Relaxed structures from a DFT study of the gas-phase addition Mo((CH3)3CN)2(N(CH3)2)2 + NH3 → Mo((CH3)3CNH)((CH3)3CN)(N(CH3)2)2(NH2)

They can include metastable forms and fragments. Learned potentials proposed many of the starting structures.

A free molecule (12 C, 33 H, 1 Mo and 5 N atoms, singlet), relaxed in ωB97X-D3(BJ):
51
pbc="F F F"
Mo 0.048 0.642 -0.382
C -1.475 -2.443 0.835
H -1.793 -3.226 1.541
H -1.809 -2.72 -0.177
H -0.38 -2.4 0.828
C -2.06 -1.086 1.234
C -1.613 -0.702 2.652
H -0.52 -0.589 2.687
H -2.059 0.262 2.946
H -1.914 -1.465 3.389
C -3.592 -1.157 1.177
H -4.039 -0.188 1.456
H -3.976 -1.919 1.873
H -3.931 -1.416 0.161
N -1.625 -0.051 0.286
H -2.374 0.588 0.054
C 2.409 -2.663 -0.012
H 1.502 -3.25 0.194
H 3.278 -3.216 0.379
H 2.515 -2.573 -1.104
C 2.323 -1.273 0.64
C 3.593 -0.471 0.306
H 3.591 0.511 0.799
H 3.678 -0.305 -0.777
H 4.484 -1.022 0.644
C 2.172 -1.408 2.163
H 2.046 -0.419 2.629
H 1.296 -2.023 2.417
H 3.066 -1.888 2.592
N 1.168 -0.585 0.104
C -0.839 0.75 -3.242
H -1.221 -0.18 -3.707
H -0.484 1.409 -4.058
H -1.663 1.252 -2.723
N 0.235 0.438 -2.311
C 1.314 -0.262 -2.981
H 2.122 -0.497 -2.281
H 0.956 -1.208 -3.434
H 1.737 0.357 -3.795
C -0.46 3.43 -1.585
H 0.18 2.982 -2.357
H -1.252 4.019 -2.09
H 0.165 4.162 -1.026
N -1.024 2.414 -0.716
C -1.776 3.072 0.332
H -1.154 3.779 0.926
H -2.612 3.671 -0.083
H -2.199 2.348 1.045
N 1.121 1.92 0.659
H 1.945 1.694 1.191
H 0.898 2.901 0.704
